Relaxed point defects in Sr3Ba3Sc2Ir2O12 (R32)

Each is one defect in a periodic cell, named by the atoms that it adds and removes. Nearby atoms may have rearranged, and its site needn't be the most stable one. Unless it was free, the lattice is the bulk crystal's, which may come from another functional.

One interstitial Sc atom (Ba9Ir6O36Sc7Sr9, charge +3), loosely relaxed in r2SCAN:
67
Lattice="4.9782 -8.6225 0 -4.9782 -8.6225 0 0 0 -11.2559" pbc="T T T"
Sr -1.347 -8.642 -11.248
O -1.591 -11.329 -10.864
O 0.589 -12.949 -10.849
O 0.953 -10.289 -10.829
Ir -0.002 -5.765 -10.31
O -0.686 -15.841 -9.8
O 4.038 -9.986 -9.822
O -3.397 -8.783 -9.795
Sc -0.096 -11.499 -9.43
Ba 1.828 -8.277 -9.401
Ba -3.164 -6.114 -9.418
Ba 1.289 -2.882 -9.353
O 1.613 -5.573 -8.958
O -0.975 -4.473 -8.963
O -0.624 -7.219 -8.924
Ir -0.022 -0.07 -8.433
Sr 2.794 -11.263 -8.068
O 0.857 -12.756 -7.959
O 0.543 -10.048 -7.983
O -1.56 -11.665 -7.828
Sr -1.31 -14.273 -7.559
Sr -1.804 -8.891 -7.539
Sc 0.021 -5.731 -7.546
O -4.106 -7.27 -7.151
O 3.45 -8.848 -6.993
O 0.635 -1.417 -6.976
Ir 0.05 -11.453 -6.564
O -0.971 -6.927 -6.107
O 1.611 -5.836 -6.095
O -0.632 -3.953 -5.87
Ba 1.223 -8.508 -5.704
Sc 0.152 -16.976 -5.622
Ba -2.981 -11.835 -5.554
Ba -3.074 -5.328 -5.623
Sc -1.092 -1.947 -5.647
O 1.9 -11.163 -5.404
O -0.523 -12.937 -5.152
O -0.867 -10.151 -5.157
Ir 0.026 -5.688 -4.693
O 3.444 -8.759 -4.282
O 0.569 -1.44 -4.274
O 0.753 -15.817 -4.102
Sc 0.009 -11.477 -3.711
Sr -1.738 -8.269 -3.693
Sr 3.171 -6.019 -3.72
O 0.64 -7.187 -3.425
O -1.509 -5.633 -3.299
O 0.987 -4.55 -3.274
Sr -1.206 -3.206 -3.202
Ir 4.937 -8.679 -2.827
O -0.961 -12.772 -2.335
O 1.593 -11.706 -2.298
O -0.653 -10.016 -2.296
Ba 1.841 -8.956 -1.913
Ba 1.281 -14.416 -1.847
Ba -3.108 -11.175 -1.84
Sc 0.052 -5.832 -1.829
O -3.415 -8.515 -1.455
O 4.059 -7.335 -1.466
O -0.708 -1.498 -1.442
Ir -0.009 -11.51 -0.947
O 0.949 -7.045 -0.393
O -1.543 -5.968 -0.41
O 0.576 -4.321 -0.425
Sr 3.15 -5.484 -0.005
Sr -1.851 -3.221 -0.006
Sc -0.009 -0.028 -0.002

One interstitial Sc atom (Ba9Ir6O36Sc7Sr9, charge +2, atomic moments summing to 0.8 μB), loosely relaxed in r2SCAN:
67
Lattice="4.9782 -8.6225 0 -4.9782 -8.6225 0 0 0 -11.2559" pbc="T T T"
Sr -1.34 -8.636 -11.248
O 0.596 -12.945 -10.85
O -1.588 -11.323 -10.868
O 0.944 -10.273 -10.824
Ir 0 -5.758 -10.309
O -0.689 -15.816 -9.802
O 4.039 -9.96 -9.843
O -3.388 -8.774 -9.801
Sc -0.092 -11.499 -9.424
Ba 1.819 -8.256 -9.385
Ba -3.163 -6.106 -9.405
Ba 1.285 -2.867 -9.356
O -0.975 -4.459 -8.984
O -0.637 -7.202 -8.92
O 1.601 -5.556 -8.946
Ir -0.022 -0.053 -8.435
Sr 2.814 -11.211 -8.101
O 0.853 -12.76 -7.953
O 0.535 -10.042 -7.973
O -1.569 -11.666 -7.852
Sr -1.313 -14.296 -7.542
Sr -1.816 -8.89 -7.53
Sc 0.004 -5.702 -7.519
O -4.108 -7.275 -7.147
O 3.44 -8.761 -7.009
O 0.656 -1.41 -7.005
Ir 0.028 -11.462 -6.566
O -0.968 -6.953 -6.096
O 1.611 -5.849 -6.09
O -0.636 -4.065 -5.948
Ba 1.238 -8.52 -5.694
Ba -3.01 -11.823 -5.569
Sc -4.858 -8.421 -5.627
Ba -3.089 -5.35 -5.621
Sc -1.171 -2.049 -5.634
O 1.793 -11.214 -5.326
O -0.55 -12.945 -5.164
O -0.88 -10.157 -5.163
Ir 0.025 -5.712 -4.692
O 3.437 -8.762 -4.254
O 0.653 -1.409 -4.249
O 0.74 -15.822 -4.109
Sc 0.042 -11.477 -3.737
Sr -1.757 -8.282 -3.71
Sr 3.179 -6.028 -3.736
O 0.643 -7.198 -3.407
O -1.511 -5.644 -3.305
O 1.001 -4.563 -3.282
Sr -1.157 -3.173 -3.158
Ir -0.028 -0.049 -2.823
O -0.936 -12.775 -2.341
O 1.606 -11.7 -2.282
O -0.634 -10.017 -2.307
Ba 1.287 -14.413 -1.86
Ba -3.086 -11.172 -1.858
Ba 1.857 -8.955 -1.91
Sc 0.053 -5.833 -1.834
O -3.393 -8.505 -1.455
O 4.06 -7.322 -1.459
O -0.685 -1.486 -1.419
Ir -0.001 -11.505 -0.949
O 0.955 -7.042 -0.389
O -1.542 -5.965 -0.41
O 0.594 -4.322 -0.432
Sr 3.153 -5.474 -0.008
Sr -1.851 -3.221 -0.004
Sc -0.002 -0.012 -0.001

One interstitial Ir atom (Ba9Ir7O36Sc6Sr9, charge +3), loosely relaxed in r2SCAN:
67
Lattice="4.9782 -8.6225 0 -4.9782 -8.6225 0 0 0 -11.2559" pbc="T T T"
Sr 3.079 -11.785 -11.061
O 0.619 -12.929 -10.855
O -1.564 -11.327 -10.856
O 0.919 -10.254 -10.858
Ir 0.005 -5.735 -10.321
O -0.659 -15.753 -9.882
O -3.359 -8.761 -9.885
O 4.061 -9.897 -9.821
Sc -0.011 -11.476 -9.399
Ba 1.844 -8.261 -9.433
Ba -3.124 -6.047 -9.398
Ba 1.336 -2.85 -9.408
O 1.613 -5.54 -8.968
O -0.927 -4.415 -8.956
O -0.607 -7.188 -8.934
Ir -4.928 -8.548 -8.53
O 0.654 -10.037 -7.953
O 0.976 -12.685 -7.916
O -1.499 -11.626 -7.861
Sr 3.101 -11.111 -7.762
Sc 0.013 -5.722 -7.554
Sr -1.31 -14.32 -7.545
Sr -1.801 -8.853 -7.545
O -4.152 -9.918 -7.213
O 3.472 -8.291 -7.205
O -4.029 -7.27 -7.176
Ir 0.059 -11.433 -6.566
O -0.97 -6.931 -6.101
O 1.574 -5.794 -6.097
Sc 0.017 -17.203 -5.792
Ba 1.274 -8.5 -5.786
O -0.748 -4.027 -5.807
Ba -3.092 -11.785 -5.666
Ba 1.828 -14.042 -5.587
O -0.609 -12.913 -5.199
O 1.65 -11.286 -5.221
O -0.916 -10.15 -5.214
Ir 3.594 -10.801 -4.995
Ir 0.003 -5.703 -4.692
O 0.502 -1.496 -4.284
O 0.624 -15.962 -4.215
O 3.359 -8.91 -4.248
Sr -1.761 -8.304 -3.772
Sr 3.168 -6.002 -3.791
Sc -0.01 -11.497 -3.726
O 0.671 -7.233 -3.487
O -1.523 -5.778 -3.302
O 1.041 -4.626 -3.275
Ir 4.886 -8.729 -2.859
Sr -1.117 -3.428 -2.728
O -0.946 -12.815 -2.324
O 1.559 -11.734 -2.277
O -0.672 -10.033 -2.313
Ba 1.271 -14.45 -1.868
Ba -3.072 -11.192 -1.872
Ba 1.815 -9 -1.917
Sc 0.079 -5.916 -1.838
O -3.437 -8.533 -1.569
O 4.039 -7.353 -1.542
O -0.716 -1.461 -1.367
Ir -0.014 -11.518 -0.95
O 0.554 -4.319 -0.479
O 0.949 -7.051 -0.388
O -1.535 -5.964 -0.429
Sr -1.809 -14.08 -0.027
Sr -1.335 -8.644 -0.017
Sc 4.971 -8.621 -0.035

One interstitial Ir atom (Ba9Ir7O36Sc6Sr9, charge +2, atomic moments summing to 1 μB), loosely relaxed in r2SCAN:
67
Lattice="4.9782 -8.6225 0 -4.9782 -8.6225 0 0 0 -11.2559" pbc="T T T"
Sr 3.079 -11.782 -11.058
O 0.619 -12.93 -10.855
O -1.567 -11.325 -10.857
O 0.925 -10.256 -10.858
Ir 0.006 -5.738 -10.324
O -0.661 -15.738 -9.889
O -3.349 -8.766 -9.887
O 4.055 -9.898 -9.816
Sc -0.013 -11.483 -9.399
Ba 1.849 -8.263 -9.427
Ba -3.127 -6.054 -9.402
Ba 1.329 -2.846 -9.41
O 1.609 -5.54 -8.967
O -0.93 -4.416 -8.961
O -0.609 -7.191 -8.935
Ir -4.93 -8.545 -8.527
O 0.646 -10.04 -7.955
O 0.975 -12.693 -7.928
O -1.511 -11.65 -7.885
Sr 3.097 -11.119 -7.752
Sc 0.006 -5.72 -7.55
Sr -1.312 -14.32 -7.545
Sr -1.807 -8.866 -7.543
O -4.148 -9.928 -7.201
O 3.459 -8.277 -7.191
O -4.023 -7.263 -7.178
Ir 0.047 -11.441 -6.57
O -0.977 -6.937 -6.108
O 1.571 -5.804 -6.103
Sc 0.019 -17.198 -5.797
Ba 1.265 -8.513 -5.78
O -0.757 -4.033 -5.848
Ba -3.099 -11.799 -5.667
Ba 1.831 -14.029 -5.592
O -0.614 -12.923 -5.2
O 1.642 -11.267 -5.194
O -0.931 -10.152 -5.208
Ir 3.611 -10.788 -4.975
Ir 0.001 -5.711 -4.695
O 0.535 -1.481 -4.282
O 0.631 -15.946 -4.214
O 3.362 -8.882 -4.244
Sr -1.772 -8.302 -3.776
Sr 3.165 -6.008 -3.793
Sc -0.008 -11.491 -3.737
O 0.674 -7.24 -3.474
O -1.525 -5.783 -3.297
O 1.041 -4.628 -3.275
Ir 4.899 -8.717 -2.852
Sr -1.116 -3.43 -2.735
O -0.95 -12.814 -2.33
O 1.564 -11.736 -2.278
O -0.668 -10.027 -2.321
Ba 1.27 -14.445 -1.867
Ba -3.072 -11.189 -1.875
Ba 1.83 -9.004 -1.919
Sc 0.081 -5.921 -1.844
O -3.419 -8.52 -1.546
O 4.039 -7.34 -1.525
O -0.703 -1.471 -1.355
Ir -0.015 -11.517 -0.954
O 0.559 -4.322 -0.482
O 0.951 -7.058 -0.392
O -1.535 -5.965 -0.432
Sc -0.001 -17.237 -0.033
Sr -1.811 -14.075 -0.03
Sr -1.327 -8.646 -0.019

O in place of one Ba atom (Ba8Ir6O37Sc6Sr9, charge -2, atomic moments summing to 1.9 μB), loosely relaxed in r2SCAN:
66
Lattice="4.9782 -8.6225 0 -4.9782 -8.6225 0 0 0 -11.2559" pbc="T T T"
Sr 3.151 -5.479 -11.253
Sr 3.127 -11.777 -11.215
Sr -1.338 -8.674 -11.242
O 0.632 -12.993 -10.881
O -1.562 -11.384 -10.859
O 0.908 -10.293 -10.878
Ir -0.017 -5.733 -10.308
O -3.401 -8.808 -9.904
O -0.668 -15.804 -9.816
O 4.054 -9.964 -9.825
Sc -0.014 -11.624 -9.39
Ba 1.877 -8.385 -9.4
Ba -3.17 -6.135 -9.333
Ba 1.317 -2.827 -9.314
O -0.752 -7.221 -9.163
O 1.617 -5.51 -9.067
O -0.97 -4.46 -8.935
Ir 0.023 -0.039 -8.462
O 0.786 -10.339 -8.013
O 0.786 -12.947 -7.894
O -1.538 -11.7 -7.901
Sr -1.481 -14.59 -7.447
Sr 3.113 -11.124 -7.367
Sc 0.101 -5.843 -7.437
Sr -1.044 -8.861 -7.253
O 0.961 -7.557 -7.314
O 3.506 -8.527 -7.112
O -4.103 -7.384 -7.094
O 0.582 -1.468 -7.1
Ir 0.021 -11.599 -6.552
O -0.662 -4.217 -5.977
O -1.072 -6.909 -5.819
O 1.599 -5.673 -5.818
Ba 1.771 -14.076 -5.635
Ba -3.098 -11.7 -5.643
Sc -0.009 -0.025 -5.631
O -0.708 -13.002 -5.172
O 1.607 -11.468 -5.183
O -0.881 -10.232 -5.173
Ir -0.016 -5.676 -4.635
O 3.456 -8.835 -4.154
O 0.598 -15.812 -4.143
O -4.001 -9.854 -4.13
Sc 0.026 -11.513 -3.785
Sr -1.684 -8.344 -3.773
Sr 3.098 -6.148 -3.81
Sr -1.366 -2.819 -3.781
O 0.612 -7.097 -3.272
O -1.566 -5.548 -3.323
O 0.874 -4.415 -3.308
Ir -4.97 -8.628 -2.797
O -0.973 -12.833 -2.341
O 1.613 -11.684 -2.302
O -0.66 -10.041 -2.296
Ba 1.814 -8.952 -1.998
Ba 1.273 -14.388 -1.901
Ba -3.131 -11.154 -1.849
Sc -0.008 -5.724 -1.839
O -3.354 -8.432 -1.434
O 3.998 -7.337 -1.441
O -0.665 -1.499 -1.448
Ir -0.009 -11.541 -0.969
O 0.917 -6.999 -0.421
O -1.564 -5.884 -0.39
O 0.638 -4.296 -0.357
Sc -0.012 -0.024 -0.018

O in place of one Ba atom (Ba8Ir6O37Sc6Sr9, charge -4), loosely relaxed in r2SCAN:
66
Lattice="4.9782 -8.6225 0 -4.9782 -8.6225 0 0 0 -11.2559" pbc="T T T"
Sr -1.308 -8.558 -11.253
Sc -4.953 -8.592 -11.236
O 0.702 -12.898 -10.856
O -1.53 -11.288 -10.797
O 0.985 -10.166 -10.785
Ir 0.007 -5.675 -10.32
O -0.633 -15.713 -9.789
O 4.036 -9.899 -9.789
O -3.339 -8.778 -9.784
Sc 0.054 -11.441 -9.381
Ba 1.874 -8.218 -9.372
Ba -3.119 -6.037 -9.419
Ba 1.317 -2.837 -9.347
O -0.657 -7.176 -8.976
O 1.62 -5.516 -8.955
O -0.96 -4.378 -8.971
Ir -4.948 -8.587 -8.437
O 1.033 -12.693 -7.955
O -1.522 -11.628 -7.936
O 0.668 -9.953 -7.922
Sr 3.148 -11.148 -7.483
Sr -1.737 -8.929 -7.467
Sc 0.004 -5.716 -7.528
Sr -1.29 -14.307 -7.384
O 3.469 -8.373 -7.082
O -4.017 -7.312 -7.123
O 0.671 -1.404 -7.074
Ir 0.05 -11.453 -6.6
O -0.656 -4.248 -6.167
O -0.829 -7.086 -6.076
O 1.56 -5.87 -6.149
Sc -4.873 -8.604 -5.574
Sr 1.547 -8.327 -5.607
Ba -3.101 -5.439 -5.623
Ba 1.901 -3.29 -5.517
O 1.754 -11.44 -5.382
O -1.171 -10.238 -5.412
O -0.544 -12.932 -5.296
Ir -0.023 -5.655 -4.723
O 3.563 -8.831 -4.215
O -4.031 -7.327 -4.161
O -4.02 -9.923 -4.126
O 0.748 -9.508 -3.901
Sc 0.137 -11.292 -3.819
Sr -1.486 -8.38 -3.79
Sr -1.383 -2.738 -3.767
O -1.589 -5.506 -3.386
O 0.656 -4.251 -3.358
O 0.607 -6.958 -3.288
Ir -4.89 -8.612 -2.786
O -0.93 -12.647 -2.255
O 1.664 -11.641 -2.23
Ba 1.198 -14.315 -2.045
O -0.858 -9.903 -1.98
Ba -3.128 -11.131 -1.882
Ba 1.888 -8.778 -1.93
Sc -0.017 -5.62 -1.917
O -3.361 -8.396 -1.352
O 4.145 -7.308 -1.357
O -0.657 -1.427 -1.407
Ir 0.02 -11.421 -0.903
O 0.951 -6.908 -0.402
O -1.557 -5.827 -0.44
O 0.667 -4.24 -0.382
Sr -1.781 -14.017 -0.14
Sr 3.117 -11.73 -0.032

O in place of one Ba atom (Ba8Ir6O37Sc6Sr9, charge -3, atomic moments summing to 0.9 μB), loosely relaxed in r2SCAN:
66
Lattice="4.9782 -8.6225 0 -4.9782 -8.6225 0 0 0 -11.2559" pbc="T T T"
Sc -4.941 -8.599 -11.233
Sr -1.305 -8.53 -11.24
O 0.699 -12.874 -10.878
O -1.51 -11.29 -10.808
O 0.99 -10.16 -10.797
Ir 0.007 -5.674 -10.318
O -0.632 -15.715 -9.791
O 4.047 -9.9 -9.787
O -3.332 -8.772 -9.779
Sc 0.064 -11.427 -9.382
Ba 1.876 -8.216 -9.367
Ba -3.128 -6.026 -9.421
Ba 1.333 -2.841 -9.344
O -0.663 -7.17 -8.974
O 1.615 -5.517 -8.951
O -0.958 -4.372 -8.972
Ir -4.946 -8.583 -8.435
O 1.028 -12.682 -7.951
O -1.504 -11.645 -7.935
O 0.663 -9.953 -7.928
Sr 3.175 -11.127 -7.496
Sr -1.75 -8.901 -7.483
Sc -0.004 -5.711 -7.525
Sr -1.304 -14.334 -7.385
O 3.464 -8.378 -7.077
O -4.019 -7.306 -7.12
O 0.682 -1.399 -7.075
Ir 0.052 -11.45 -6.61
O -0.672 -4.233 -6.152
O -0.843 -7.083 -6.068
O 1.548 -5.872 -6.146
Sc -4.874 -8.603 -5.576
Sr 1.544 -8.322 -5.574
Ba -3.107 -5.434 -5.627
Ba 1.893 -3.292 -5.526
O 1.704 -11.376 -5.396
O -1.116 -10.249 -5.446
O -0.542 -12.919 -5.297
Ir -0.033 -5.653 -4.723
O 3.561 -8.852 -4.208
O -4.032 -7.327 -4.162
O -4.001 -9.922 -4.132
O 0.687 -9.53 -3.866
Sc 0.106 -11.338 -3.804
Sr -1.524 -8.368 -3.794
Sr -1.376 -2.75 -3.767
O -1.596 -5.501 -3.385
O 0.656 -4.254 -3.359
O 0.592 -6.973 -3.3
Ir -4.88 -8.622 -2.789
O -0.926 -12.642 -2.257
O 1.636 -11.639 -2.22
Ba 1.206 -14.336 -2.034
O -0.819 -9.935 -1.977
Ba -3.142 -11.144 -1.883
Ba 1.918 -8.759 -1.924
Sc -0.018 -5.623 -1.918
O -3.34 -8.416 -1.365
O 4.158 -7.32 -1.357
O -0.649 -1.434 -1.412
Ir 0.026 -11.413 -0.911
O 0.95 -6.909 -0.403
O -1.556 -5.828 -0.438
O 0.668 -4.244 -0.381
Sr -1.792 -14.04 -0.134
Sr 3.149 -11.73 -0.023

O in place of one Sr atom (Ba9Ir6O37Sc6Sr8, charge -2), loosely relaxed in r2SCAN:
66
Lattice="4.9782 -8.6225 0 -4.9782 -8.6225 0 0 0 -11.2559" pbc="T T T"
O 0.859 -10.292 -10.956
O 0.747 -12.9 -10.88
O -1.572 -11.741 -10.913
O -0.278 -9.499 -10.314
Ir 0.019 -5.633 -10.288
O -0.669 -15.742 -9.836
O 3.931 -9.897 -9.839
O -3.478 -8.814 -9.807
Ba -3.079 -6.137 -9.492
Sc -0.089 -11.481 -9.425
Ba 1.741 -8.217 -9.397
Ba 1.305 -2.818 -9.42
O 1.618 -5.504 -8.904
O -0.961 -4.353 -8.93
O -0.622 -7.035 -8.836
Ir 4.91 -8.609 -8.475
O 0.856 -12.802 -7.959
O -1.576 -11.576 -7.922
O 0.748 -10.108 -7.864
Sr -1.751 -8.884 -7.739
Sr -1.315 -14.362 -7.522
Sr 3.117 -11.163 -7.524
Sc 0.01 -5.655 -7.463
O 3.376 -8.358 -7.082
O -4.057 -7.376 -7.136
O 0.533 -1.438 -7.112
Ir 0.001 -11.512 -6.576
O -0.954 -7.024 -6.058
O 1.611 -5.874 -6.037
O -0.679 -4.213 -6.023
Sc 4.942 -8.608 -5.654
Ba -3.144 -5.455 -5.665
Ba -3.144 -11.762 -5.627
Ba 1.256 -8.602 -5.648
O -0.705 -13.007 -5.245
O 1.614 -11.362 -5.231
O -0.939 -10.188 -5.221
Ir -0.013 -5.715 -4.686
O 0.571 -15.795 -4.185
O -4.084 -9.864 -4.171
O 3.357 -8.813 -4.2
Sc 0.008 -11.543 -3.817
Sr 3.125 -6.05 -3.773
Sr -1.326 -2.845 -3.75
Sr -1.829 -8.345 -3.677
O -1.576 -5.585 -3.355
O 0.601 -7.157 -3.344
O 0.902 -4.438 -3.314
Ir 4.909 -8.611 -2.827
O -0.913 -12.881 -2.364
O 1.615 -11.646 -2.362
O -0.663 -10.154 -2.448
Ba 1.326 -14.402 -1.875
Ba -3.086 -11.065 -1.782
Ba 1.701 -8.89 -1.849
Sc -0.008 -5.691 -1.831
O -3.476 -8.418 -1.495
O 3.965 -7.321 -1.479
O -0.719 -1.458 -1.466
Ir -0.01 -11.586 -1.021
O 1.057 -6.805 -0.419
O -1.532 -5.668 -0.411
O 0.596 -4.197 -0.403
Sc 4.955 -8.611 -0.02
Sr 3.151 -5.503 -0.032
Sr -1.796 -3.167 -0.023

O in place of one Sr atom (Ba9Ir6O37Sc6Sr8, charge -4), loosely relaxed in r2SCAN:
66
Lattice="4.9782 -8.6225 0 -4.9782 -8.6225 0 0 0 -11.2559" pbc="T T T"
Sr 3.143 -11.724 -11.248
Sc 4.902 -8.651 -11.228
O 0.682 -13.028 -10.842
O -1.507 -11.582 -10.834
O 1.018 -10.398 -10.842
Ir 0.069 -5.614 -10.227
O -0.675 -15.772 -9.772
O 3.964 -9.931 -9.748
O -3.46 -8.828 -9.75
Ba -3.024 -6.182 -9.465
Sc 0.022 -11.557 -9.432
Ba 1.722 -8.29 -9.431
Ba 1.339 -2.837 -9.364
O 1.67 -5.552 -8.86
O -0.943 -4.377 -8.856
O -0.591 -7.111 -8.811
Ir 4.934 -8.63 -8.417
O 0.926 -12.824 -7.951
O -1.541 -11.649 -7.907
O 0.637 -10.094 -7.923
Sr -1.786 -8.895 -7.583
Sr -1.293 -14.406 -7.502
Sr 3.143 -11.185 -7.485
Sc 0.038 -5.69 -7.444
O 3.38 -8.415 -7.054
O -4.044 -7.393 -7.072
O 0.582 -1.445 -7.056
Ir 0.021 -11.538 -6.583
O 1.664 -5.894 -6.051
O -0.927 -7.035 -6.049
O -0.679 -4.205 -6.033
Ba -3.12 -11.806 -5.587
Ba 1.268 -8.623 -5.614
Sc 4.946 -8.645 -5.581
Ba -3.097 -5.478 -5.615
O -0.648 -13.051 -5.255
O 1.642 -11.373 -5.231
O -0.926 -10.235 -5.241
Ir 0.056 -5.683 -4.7
O 3.365 -8.858 -4.205
O 0.6 -15.845 -4.128
O -4.109 -9.921 -4.123
Sc 0.06 -11.65 -3.796
Sr 3.164 -6.096 -3.703
Sr -1.308 -2.892 -3.681
Sr -1.816 -8.407 -3.587
O 0.911 -7.083 -3.498
O -1.542 -5.44 -3.415
O 0.969 -4.42 -3.359
Ir 4.864 -8.667 -2.777
O -0.659 -10.332 -2.482
O -0.868 -12.969 -2.309
O 1.624 -11.764 -2.341
Ba 1.463 -14.54 -1.805
Ba -3.094 -11.152 -1.763
Ba 1.458 -8.872 -1.765
Sc -0.118 -5.968 -1.76
O -0.953 -7.655 -1.661
O -3.591 -8.552 -1.396
O 3.946 -7.367 -1.422
O -0.783 -1.49 -1.444
Ir 0.038 -11.643 -0.976
O 1.228 -6.752 -0.264
O 0.693 -4.184 -0.278
O -1.544 -5.457 -0.248
Sr -1.757 -14.078 -0.006

O in place of one Sr atom (Ba9Ir6O37Sc6Sr8, charge -3, atomic moments summing to 0.9 μB), loosely relaxed in r2SCAN:
66
Lattice="4.9782 -8.6225 0 -4.9782 -8.6225 0 0 0 -11.2559" pbc="T T T"
O 0.66 -13.038 -10.974
O -1.526 -11.714 -11.032
O 1.179 -10.486 -11.008
Ir 0.032 -5.595 -10.289
O -3.583 -8.688 -9.872
O -0.793 -15.757 -9.827
O 3.945 -9.881 -9.845
Sc -0.068 -11.392 -9.481
O -0.939 -9.682 -9.47
Ba 1.451 -8.366 -9.505
Ba -3.099 -6.092 -9.52
Ba 1.474 -2.695 -9.452
O -0.871 -4.27 -8.956
O 1.618 -5.485 -8.929
O -0.674 -6.921 -8.796
Ir 4.861 -8.581 -8.495
O 0.955 -12.809 -7.936
O -1.525 -11.862 -7.825
O 0.865 -10.193 -7.763
Sr -1.336 -14.406 -7.583
Sr 3.19 -11.136 -7.568
Sr -1.897 -8.77 -7.627
Sc 0.049 -5.594 -7.478
O 3.347 -8.425 -7.077
O -4.13 -7.318 -7.144
O 0.61 -1.391 -7.139
Ir 0.044 -11.56 -6.582
O -0.944 -7.005 -6.029
O 1.631 -5.871 -6.036
O -0.662 -4.189 -6.019
Ba 1.253 -8.598 -5.651
Sc 4.929 -8.599 -5.676
Ba -3.125 -5.442 -5.674
Ba -3.125 -11.771 -5.641
O -0.67 -13.008 -5.252
O 1.627 -11.346 -5.227
O -0.937 -10.21 -5.235
Ir 0.006 -5.701 -4.688
O 0.568 -15.79 -4.213
O -4.068 -9.848 -4.195
O 3.361 -8.815 -4.215
Sc 0.02 -11.532 -3.811
Sr 3.134 -6.045 -3.783
Sr -1.315 -2.842 -3.763
Sr -1.802 -8.328 -3.672
O -1.553 -5.582 -3.362
O 0.621 -7.144 -3.347
O 0.912 -4.419 -3.32
Ir 4.916 -8.604 -2.852
O -0.608 -10.118 -2.451
O -0.949 -12.846 -2.409
O 1.642 -11.684 -2.402
Ba 1.333 -14.401 -1.907
Ba -3.064 -11.055 -1.817
Ba 1.724 -8.93 -1.843
Sc 0.011 -5.681 -1.834
O -3.477 -8.409 -1.517
O 3.956 -7.296 -1.518
O -0.696 -1.461 -1.499
Ir 0.054 -11.612 -1.041
O 1.005 -6.845 -0.421
O -1.515 -5.638 -0.431
O 0.694 -4.212 -0.414
Sc 4.892 -8.584 -0.041
Sr 3.122 -5.505 -0.014
Sr -1.753 -3.15 -0.007

O in place of one Sc atom (Ba9Ir6O37Sc5Sr9, charge +1), loosely relaxed in r2SCAN:
66
Lattice="4.9782 -8.6225 0 -4.9782 -8.6225 0 0 0 -11.2559" pbc="T T T"
Sr -1.341 -8.626 -11.251
Sc 4.968 -8.621 -11.254
Sr 3.155 -5.462 -11.254
O 0.625 -12.91 -10.839
O -1.534 -11.335 -10.84
O 0.909 -10.252 -10.84
Ir -0.005 -5.753 -10.308
O -0.666 -15.772 -9.823
O 4.033 -9.934 -9.829
O -3.385 -8.791 -9.817
Ba 1.772 -8.307 -9.43
Ba -3.113 -6.02 -9.423
Ba 1.326 -2.93 -9.426
Sc -0.001 -11.498 -9.349
O -0.676 -7.227 -8.943
O 1.603 -5.595 -8.942
O -0.946 -4.438 -8.944
Ir 4.969 -8.629 -8.517
O 0.918 -12.771 -7.88
O -1.559 -11.653 -7.883
O 0.639 -10.066 -7.88
Sr -1.345 -14.374 -7.465
Sr 3.166 -11.22 -7.467
Sr -1.826 -8.909 -7.472
Sc -0.004 -5.751 -7.505
O 3.42 -8.468 -7.39
O -4.081 -7.376 -7.358
O 0.628 -1.436 -7.373
Ir 0 -11.498 -6.537
O -0.933 -7.076 -6.056
O 1.607 -5.893 -6.059
O -0.689 -4.284 -6.054
Ba 1.753 -14.195 -5.614
Ba 1.454 -8.621 -5.634
O 4.879 -8.55 -5.624
Ba 1.751 -3.048 -5.632
O -0.684 -12.965 -5.2
O 1.61 -11.355 -5.196
O -0.929 -10.172 -5.201
Ir -0.001 -5.752 -4.718
O 0.637 -15.81 -3.859
O -4.051 -9.885 -3.88
O 3.449 -8.774 -3.889
Sc -0.001 -11.497 -3.75
Sr -1.824 -8.349 -3.781
Sr 3.167 -6.027 -3.787
Sr -1.334 -2.878 -3.787
O 0.648 -7.184 -3.378
O -1.558 -5.593 -3.371
O 0.917 -4.48 -3.375
Ir -4.974 -8.621 -2.737
O -0.94 -12.81 -2.311
O 1.609 -11.652 -2.316
O -0.67 -10.022 -2.31
Sc 0.002 -5.754 -1.907
Ba 1.332 -14.31 -1.826
Ba -3.11 -11.234 -1.822
Ba 1.778 -8.944 -1.834
O -3.383 -8.458 -1.425
O 4.03 -7.313 -1.43
O -0.662 -1.473 -1.438
Ir 0.001 -11.496 -0.948
O 0.902 -7.006 -0.416
O -1.535 -5.917 -0.416
O 0.626 -4.344 -0.416
Sr -1.82 -3.161 -0.006

O in place of one Sc atom (Ba9Ir6O37Sc5Sr9, charge -1, atomic moments summing to 1.9 μB), loosely relaxed in r2SCAN:
66
Lattice="4.9782 -8.6225 0 -4.9782 -8.6225 0 0 0 -11.2559" pbc="T T T"
Sr -1.207 -8.646 -11.073
O 0.575 -12.952 -10.863
O -1.54 -11.289 -10.826
O 0.962 -10.279 -10.84
Ir 0.003 -5.744 -10.294
O -0.743 -15.666 -9.528
O 3.933 -10.042 -9.547
Ba -3.191 -6.171 -9.462
Sc 0 -11.526 -9.371
Ba 1.916 -8.317 -9.419
Ba 1.269 -2.807 -9.414
O -3.202 -8.832 -9.32
O -0.608 -7.244 -8.929
O 1.588 -5.543 -8.926
O -0.987 -4.481 -8.941
Ir 0.004 -0.013 -8.445
O 0.911 -12.781 -7.909
O -1.563 -11.677 -7.908
O 0.63 -10.075 -7.924
Sr -1.34 -14.328 -7.504
Sr 3.121 -11.256 -7.515
Sc -0.011 -5.746 -7.526
Sr -1.747 -8.943 -7.429
O 3.434 -8.463 -7.12
O -4.072 -7.369 -7.078
O 0.595 -1.448 -7.083
Ir -0.008 -11.499 -6.549
O 1.586 -5.915 -6.062
O -0.672 -4.287 -6.063
O -0.954 -7.055 -6.048
Ba 1.302 -8.625 -5.67
Ba 1.811 -14.064 -5.638
Sc 4.965 -8.63 -5.633
Ba 1.816 -3.188 -5.63
O -0.67 -12.949 -5.184
O 1.581 -11.327 -5.188
O -0.952 -10.183 -5.192
Ir -0.013 -5.752 -4.7
O 0.522 -15.776 -4.195
O -4.105 -9.903 -4.185
O 3.349 -8.829 -4.191
Sr -1.698 -8.3 -3.793
Sr 3.082 -5.958 -3.772
Sr -1.37 -2.971 -3.78
Sc -0.024 -11.487 -3.725
O 0.621 -7.188 -3.346
O -1.576 -5.616 -3.339
O 0.895 -4.476 -3.329
Ir 4.866 -8.625 -2.911
O -1.012 -12.752 -2.309
O 1.562 -11.714 -2.33
O -0.66 -9.985 -2.293
O -3.403 -8.406 -1.943
Sc -0.003 -5.746 -1.864
Ba 1.25 -14.384 -1.823
Ba -3.191 -11.109 -1.8
Ba 1.875 -8.942 -1.845
O 3.9 -7.191 -1.801
O -0.76 -1.618 -1.811
Ir -0.018 -11.493 -0.951
O -3.489 -8.451 -0.463
O 0.948 -6.994 -0.399
O -1.535 -5.902 -0.419
O 0.616 -4.306 -0.39
Sr 3.206 -11.685 -0.001
Sr 3.192 -5.572 -0.007
